Relaxed structures: P-3m1 SnSe2(0001) on Fm-3m PbSe(111)

8 cells of SnSe2(0001) on 6 of PbSe(111), with [11-20] along [11-2]; the film is strained by −1.9% and −1.9% in the plane and +2.4% along its normal. The learned potential PET-MAD placed the film on the substrate, for up to three pairs of terminations. DFT then relaxed up to 6 Å on each side of the interface, with the rest of the substrate held and the rest of the film rigid, and the same atoms of each slab alone.

The interface (42 Pb, 106 Se and 32 Sn atoms), relaxed in r2SCAN+rVV10:
180
Lattice="-6.5178 -3.763 0 6.5178 -11.2891 0 0 0 64" pbc="T T F"
Pb 2.068 -8.842 7.459
Pb -0.104 -5.079 7.459
Pb -2.277 -1.316 7.459
Se 4.255 -10.086 8.834
Se 2.083 -6.323 8.834
Se -0.09 -2.56 8.834
Se 2.237 -13.753 8.953
Se 0.064 -9.99 8.953
Se -2.109 -6.227 8.953
Pb 2.114 -11.316 10.633
Pb -0.058 -7.553 10.633
Pb -2.231 -3.79 10.633
Pb 4.334 -7.538 10.771
Pb 2.162 -3.776 10.771
Pb -0.011 -0.013 10.771
Se -0.051 -12.574 12.459
Se 4.399 -12.51 12.527
Se -2.224 -8.81 12.459
Se 2.226 -8.747 12.527
Se -4.397 -5.048 12.459
Se 0.054 -4.984 12.527
Pb 0 -10.035 14.269
Pb 4.345 -10.035 14.269
Pb -2.173 -6.272 14.269
Pb 2.173 -6.272 14.269
Pb -4.345 -2.509 14.269
Pb 0 -2.509 14.269
Se 2.173 -11.289 16.043
Se 0 -7.526 16.043
Se 4.345 -7.526 16.043
Se -2.173 -3.763 16.043
Se 2.173 -3.763 16.043
Se 0 0 16.043
Pb 0 -12.543 17.817
Pb -2.173 -8.78 17.817
Pb 2.173 -8.78 17.817
Pb -4.345 -5.017 17.817
Pb 0 -5.017 17.817
Pb -2.173 -1.254 17.817
Se 0 -10.035 19.591
Se 4.345 -10.035 19.591
Se -2.173 -6.272 19.591
Se 2.173 -6.272 19.591
Se -4.345 -2.509 19.591
Se 0 -2.509 19.591
Pb 2.173 -11.289 21.364
Pb 0 -7.526 21.364
Pb 4.345 -7.526 21.364
Pb -2.173 -3.763 21.364
Pb 2.173 -3.763 21.364
Pb 0 0 21.364
Se 0 -12.543 23.138
Se -2.173 -8.78 23.138
Se 2.173 -8.78 23.138
Se -4.345 -5.017 23.138
Se 0 -5.017 23.138
Se -2.173 -1.254 23.138
Pb 0 -10.035 24.912
Pb 4.345 -10.035 24.912
Pb -2.173 -6.272 24.912
Pb 2.173 -6.272 24.912
Pb -4.345 -2.509 24.912
Pb 0 -2.509 24.912
Se 2.129 -11.308 26.631
Se -0.034 -7.543 26.636
Se -2.216 -3.796 26.645
Se -2.167 -11.253 26.675
Se -4.316 -7.529 26.691
Se -6.48 -3.752 26.692
Pb -0.022 -12.532 28.38
Pb -2.164 -8.772 28.395
Pb -4.351 -5.041 28.382
Pb 4.404 -12.503 28.512
Pb 2.237 -8.751 28.536
Pb 0.057 -4.987 28.555
Se 2.108 -13.797 30.105
Se 2.207 -6.262 30.147
Se 4.316 -10.056 30.206
Se -0.051 -2.526 30.218
Se 0.047 -10.016 30.322
Se -2.105 -6.278 30.357
Pb -2.203 -3.675 31.546
Pb 2.256 -11.326 31.581
Pb 0.199 -7.459 31.647
Se 5.222 -11.819 34.344
Se 1.981 -13.697 34.352
Se -1.303 -11.762 34.407
Se 1.932 -9.825 34.44
Se -4.544 -6.163 34.437
Se -1.354 -8.036 34.527
Se 1.956 -6.131 34.503
Se -1.222 -4.34 34.492
Sn -0.218 -13.672 35.943
Sn 3.058 -11.799 35.954
Sn -3.469 -4.28 36.024
Sn -0.195 -2.369 36.028
Sn -0.231 -9.927 36.08
Sn -3.495 -8.016 36.139
Sn 3.067 -8.011 36.078
Sn -0.19 -6.182 36.164
Se 0.902 -11.831 37.579
Se 4.156 -9.949 37.582
Se -5.654 -4.235 37.593
Se -2.387 -2.374 37.584
Se -2.376 -9.936 37.702
Se 0.889 -8.071 37.701
Se -2.4 -6.116 37.698
Se 0.86 -4.232 37.706
Se 1.973 -13.696 40.765
Se -1.286 -11.814 40.765
Se 5.232 -11.814 40.765
Se 1.973 -9.933 40.765
Se -1.286 -8.051 40.765
Se -4.544 -6.17 40.765
Se 1.973 -6.17 40.765
Se -1.286 -4.288 40.765
Sn -0.2 -13.694 42.366
Sn 3.059 -11.812 42.366
Sn -0.2 -9.931 42.366
Sn -3.459 -8.049 42.366
Sn 3.059 -8.049 42.366
Sn -0.2 -6.168 42.366
Sn -3.459 -4.286 42.366
Sn -0.2 -2.405 42.366
Se 0.886 -11.815 43.966
Se -2.373 -9.934 43.966
Se 4.144 -9.934 43.966
Se 0.886 -8.052 43.966
Se -2.373 -6.171 43.966
Se -5.632 -4.289 43.966
Se 0.886 -4.289 43.966
Se -2.373 -2.408 43.966
Se 1.973 -13.696 47.137
Se -1.286 -11.814 47.137
Se 5.232 -11.814 47.137
Se 1.973 -9.933 47.137
Se -1.286 -8.051 47.137
Se -4.544 -6.17 47.137
Se 1.973 -6.17 47.137
Se -1.286 -4.288 47.137
Sn -0.2 -13.694 48.738
Sn 3.059 -11.812 48.738
Sn -0.2 -9.931 48.738
Sn -3.459 -8.049 48.738
Sn 3.059 -8.049 48.738
Sn -0.2 -6.168 48.738
Sn -3.459 -4.286 48.738
Sn -0.2 -2.405 48.738
Se 0.886 -11.815 50.338
Se -2.373 -9.934 50.338
Se 4.144 -9.934 50.338
Se 0.886 -8.052 50.338
Se -2.373 -6.171 50.338
Se -5.632 -4.289 50.338
Se 0.886 -4.289 50.338
Se -2.373 -2.408 50.338
Se 1.976 -13.693 53.406
Se -1.282 -11.811 53.406
Se 5.235 -11.811 53.406
Se 1.976 -9.93 53.406
Se -1.282 -8.048 53.406
Se -4.541 -6.167 53.406
Se 1.976 -6.167 53.406
Se -1.282 -4.285 53.406
Sn -0.191 -13.688 55.004
Sn 3.068 -11.806 55.004
Sn -0.191 -9.925 55.004
Sn -3.45 -8.043 55.004
Sn 3.068 -8.043 55.004
Sn -0.191 -6.162 55.004
Sn -3.45 -4.28 55.004
Sn -0.191 -2.399 55.004
Se 0.894 -11.806 56.597
Se -2.365 -9.925 56.597
Se 4.153 -9.925 56.597
Se 0.894 -8.043 56.597
Se -2.365 -6.161 56.597
Se -5.624 -4.28 56.597
Se 0.894 -4.28 56.597
Se -2.365 -2.398 56.597

The strained slab of P-3m1 SnSe2(0001) alone (64 Se and 32 Sn atoms), relaxed in r2SCAN+rVV10:
96
Lattice="-6.5178 -3.763 0 6.5178 -11.2891 0 0 0 35.84" pbc="T T F"
Se 1.961 -13.679 6.877
Se -1.298 -11.797 6.88
Se 5.219 -11.796 6.879
Se 1.961 -9.915 6.879
Se -1.299 -8.033 6.879
Se -4.558 -6.151 6.878
Se 1.961 -6.151 6.878
Se -1.298 -4.271 6.88
Sn -0.211 -13.679 8.468
Sn 3.046 -11.798 8.468
Sn -0.211 -9.916 8.468
Sn -3.47 -8.034 8.468
Sn 3.047 -8.035 8.469
Sn -0.211 -6.153 8.468
Sn -3.47 -4.271 8.469
Sn -0.212 -2.39 8.469
Se 0.872 -11.797 10.066
Se -2.386 -9.915 10.066
Se 4.134 -9.917 10.064
Se 0.874 -8.034 10.067
Se -2.384 -6.153 10.065
Se -5.645 -4.271 10.065
Se 0.874 -4.272 10.066
Se -2.385 -2.389 10.066
Se 1.955 -13.677 13.131
Se -1.303 -11.795 13.131
Se 5.214 -11.795 13.131
Se 1.955 -9.914 13.131
Se -1.303 -8.032 13.131
Se -4.562 -6.151 13.131
Se 1.955 -6.151 13.131
Se -1.303 -4.269 13.131
Sn -0.218 -13.675 14.732
Sn 3.041 -11.793 14.732
Sn -0.218 -9.912 14.732
Sn -3.477 -8.03 14.732
Sn 3.041 -8.03 14.732
Sn -0.218 -6.149 14.732
Sn -3.477 -4.267 14.732
Sn -0.218 -2.386 14.732
Se 0.868 -11.796 16.332
Se -2.391 -9.915 16.332
Se 4.127 -9.915 16.332
Se 0.868 -8.033 16.332
Se -2.391 -6.151 16.332
Se -5.65 -4.27 16.332
Se 0.868 -4.27 16.332
Se -2.391 -2.389 16.332
Se 1.955 -13.677 19.503
Se -1.303 -11.795 19.503
Se 5.214 -11.795 19.503
Se 1.955 -9.914 19.503
Se -1.303 -8.032 19.503
Se -4.562 -6.151 19.503
Se 1.955 -6.151 19.503
Se -1.303 -4.269 19.503
Sn -0.218 -13.675 21.104
Sn 3.041 -11.793 21.104
Sn -0.218 -9.912 21.104
Sn -3.477 -8.03 21.104
Sn 3.041 -8.03 21.104
Sn -0.218 -6.149 21.104
Sn -3.477 -4.267 21.104
Sn -0.218 -2.386 21.104
Se 0.868 -11.796 22.704
Se -2.391 -9.915 22.704
Se 4.127 -9.915 22.704
Se 0.868 -8.033 22.704
Se -2.391 -6.151 22.704
Se -5.65 -4.27 22.704
Se 0.868 -4.27 22.704
Se -2.391 -2.389 22.704
Se 1.959 -13.674 25.772
Se -1.3 -11.792 25.772
Se 5.217 -11.792 25.772
Se 1.959 -9.911 25.772
Se -1.3 -8.029 25.772
Se -4.559 -6.148 25.772
Se 1.959 -6.148 25.772
Se -1.3 -4.266 25.772
Sn -0.209 -13.669 27.369
Sn 3.05 -11.787 27.369
Sn -0.209 -9.906 27.369
Sn -3.468 -8.024 27.369
Sn 3.05 -8.024 27.369
Sn -0.209 -6.143 27.369
Sn -3.468 -4.261 27.369
Sn -0.209 -2.38 27.369
Se 0.876 -11.787 28.963
Se -2.383 -9.905 28.963
Se 4.135 -9.905 28.963
Se 0.876 -8.024 28.963
Se -2.383 -6.142 28.963
Se -5.642 -4.261 28.963
Se 0.876 -4.261 28.963
Se -2.383 -2.379 28.963
